Relaxed surfaces of Pb2ClIF2 (P4/nmm)

Miller indices refer to the conventional cell with roughly a = 4.1 Å, c = 16.1 Å. A slab's termination, or an adsorbate's site, needn't be the most stable one. Unless it was free, the lattice is the bulk crystal's, which may come from another functional.

A (001) slab (2 Cl, 4 F, 2 I and 4 Pb atoms), relaxed in r2SCAN+rVV10:
12
Lattice="4.1474 0 0 0 4.1474 0 0 0 27.5928" pbc="T T F"
I 1.037 1.037 7.187
Pb 3.111 3.111 8.805
F 3.111 1.037 10.262
F 1.037 3.111 10.262
Pb 1.037 1.037 11.717
Cl 3.111 3.111 12.737
Cl 1.037 1.037 14.856
Pb 3.111 3.111 15.876
F 3.111 1.037 17.331
F 1.037 3.111 17.331
Pb 1.037 1.037 18.788
I 3.111 3.111 20.405
